Relaxed surfaces of YMn2B2 (I4/mmm)

Miller indices refer to the conventional cell with roughly a = 3.7 Å, c = 9.5 Å. A slab's termination, or an adsorbate's site, needn't be the most stable one. Unless it was free, the lattice is the bulk crystal's, which may come from another functional.

A (001) slab (12 B, 12 Mn and 6 Y atoms), relaxed in r2SCAN:
30
Lattice="3.623 0 0 0 7.246 0 0 0 29.5296" pbc="T T F"
Y 0 0.001 7.755
B 1.812 1.602 8.979
B 1.812 5.647 8.98
Mn 1.812 3.624 9.894
Mn 0 1.805 10.034
Mn 0 5.444 10.035
Mn 1.812 0.002 10.185
B 0 3.622 11.427
B 0 0.002 11.471
Y 1.812 1.823 12.39
Y 1.812 5.425 12.387
B 0 3.624 13.312
B 0 0.002 13.365
Mn 1.812 0.007 14.774
Mn 0 1.818 14.776
Mn 1.812 3.619 14.752
Mn 0 5.43 14.754
B 1.812 1.812 16.216
B 1.812 5.435 16.163
Y 0 0.011 17.141
Y 0 3.613 17.139
B 1.812 1.814 18.101
B 1.812 5.434 18.057
Mn 0 5.434 19.343
Mn 1.812 3.631 19.495
Mn 1.812 7.238 19.493
Mn 0 1.812 19.634
B 0 3.834 20.549
B 0 7.036 20.548
Y 1.812 5.435 21.773

A (001) slab (6 B, 6 Mn and 3 Y atoms), relaxed in r2SCAN with the first 5 atoms held:
15
Lattice="3.623 0 0 0 3.623 0 0 0 28.5958" pbc="T T F"
B 1.812 1.812 12.393
Mn 1.812 0 13.831
Mn 0 1.812 13.831
B 0 0 15.269
Y 1.812 1.812 16.203
B 0 0 8.368
Mn 1.812 0 9.121
Mn 0 1.812 9.122
B 1.812 1.812 10.479
Y 0 0 11.447
B 0 0 17.156
Mn 1.812 0 18.568
Mn 0 1.812 18.568
B 1.812 1.812 19.862
Y 0 0 20.908

A (103) slab (10 B, 10 Mn and 5 Y atoms), relaxed in r2SCAN:
25
Lattice="3.623 0 0 -1.8115 7.2133 0 0 0 26.0206" pbc="T T F"
Mn 1.812 1.644 7.634
B 0 6.752 8.239
Y 1.812 4.555 8.25
Mn 0 0.25 8.834
B 0 2.528 8.753
B 0 3.741 10.091
Mn 0 5.969 10.148
Y 1.812 1.717 10.627
B 1.812 6.96 11.093
Mn 1.812 4.656 11.238
Mn 0 3.314 12.4
B 0 1.015 12.544
Y 0 6.238 13.011
B 1.812 4.247 13.478
Mn 1.812 1.948 13.623
Mn 0 0.606 14.784
B 1.812 5.515 14.93
Y 0 3.545 15.395
B 1.812 1.522 15.931
Mn 0 6.507 15.873
Mn 1.812 5.013 17.189
B 1.812 2.735 17.269
Y 0 0.707 17.772
B 0 5.724 17.782
Mn 0 3.619 18.388

A (105) slab (28 B, 28 Mn and 14 Y atoms), relaxed in r2SCAN:
70
Lattice="7.246 0 0 -1.8115 10.2243 0 0 0 27.0916" pbc="T T F"
Y -0.002 0.053 7.832
Mn 1.782 4.362 8.086
Mn 5.451 4.355 8.08
B 1.647 2.219 8.252
B 5.583 2.218 8.258
Mn 3.615 2.677 8.859
Mn -0.005 2.794 9.005
Y 1.802 7.114 9.228
Y 5.432 7.029 9.313
B -0.003 4.935 9.396
B 3.608 4.979 9.368
B -0.075 9.132 9.575
B 3.685 9.14 9.568
Mn 1.838 1.014 9.864
Mn 5.396 1.014 9.865
Mn 1.805 9.711 10.599
Mn 5.428 9.725 10.677
B 0 5.876 10.946
B 3.608 5.871 10.929
B 3.616 1.724 11.048
B -0.006 1.783 10.982
Y 1.816 3.774 11.017
Y 5.415 3.773 11.018
Mn -0.01 8.083 11.462
Mn 3.619 8.086 11.459
Mn 1.807 6.517 12.255
Mn 5.425 6.508 12.262
Y 1.803 0.588 12.723
Y 5.429 0.589 12.723
B -0.007 2.645 12.737
B 3.617 2.621 12.714
B 1.804 8.773 12.704
B 5.428 8.777 12.699
Mn -0.005 4.921 13.101
Mn 3.614 4.911 13.099
Mn 1.807 3.293 13.993
Mn 5.426 3.282 13.991
B 1.804 5.583 14.378
B 5.428 5.559 14.355
Y -0.008 7.615 14.369
Y 3.618 7.616 14.368
B 1.806 9.655 14.387
B 5.428 9.651 14.393
Mn -0.004 1.696 14.829
Mn 3.613 1.687 14.837
Mn 1.803 0.118 15.633
Mn 5.431 0.121 15.63
B 1.805 6.48 16.044
B 5.421 2.328 16.146
Y 0.006 4.431 16.074
Y 3.605 4.43 16.075
B 5.428 6.421 16.11
B 1.813 2.333 16.163
Mn 5.427 8.703 16.414
Mn 1.805 8.718 16.493
Mn 0.025 7.19 17.226
Mn 3.583 7.19 17.228
B -0.076 9.289 17.523
B 3.685 9.296 17.517
B 1.813 3.225 17.724
B 5.423 3.269 17.696
Y -0.01 1.174 17.779
Y 3.619 1.09 17.864
Mn 5.426 5.41 18.087
Mn 1.807 5.527 18.233
B -0.161 5.986 18.833
B 3.774 5.985 18.84
Mn -0.03 3.849 19.011
Mn 3.639 3.842 19.006
Y 5.423 8.151 19.259

A (116) slab (16 B, 16 Mn and 8 Y atoms), relaxed in r2SCAN:
40
Lattice="5.1237 0 0 0 9.0314 0 0 0 25.8199" pbc="T T F"
Y 0 0.369 8.204
B 5.123 3.215 8.203
Mn 1.278 4.908 8.186
Mn 3.844 4.908 8.186
B 0 6.648 8.875
B 2.562 0.906 9.253
Y 2.562 7.179 9.496
Mn 1.359 2.642 9.563
Mn 3.765 2.642 9.564
B 2.562 4.499 10.085
B 0 7.678 10.261
Mn 1.256 0.44 10.924
Mn 3.867 0.44 10.924
Y 0 4.942 10.9
B 0 2.285 11.397
B 2.562 5.497 11.663
Y 2.562 2.793 12.225
Mn 1.271 7.317 12.235
Mn 3.852 7.317 12.235
B 2.562 0.125 12.777
B 0 3.299 13.043
Y 0 0.631 13.595
Mn 1.291 5.139 13.584
Mn 3.833 5.139 13.584
B 0 6.958 14.157
B 2.562 1.139 14.423
Mn 1.305 2.984 14.896
Mn 3.818 2.984 14.896
Y 2.562 7.513 14.92
B 2.562 4.777 15.559
B 0 7.957 15.735
Mn 1.203 0.782 16.256
Mn 3.921 0.782 16.256
Y 0 5.276 16.324
B 0 2.518 16.566
B 2.562 5.807 16.945
B 2.561 0.209 17.616
Y 2.562 3.055 17.616
Mn 1.282 7.547 17.634
Mn 3.84 7.547 17.634
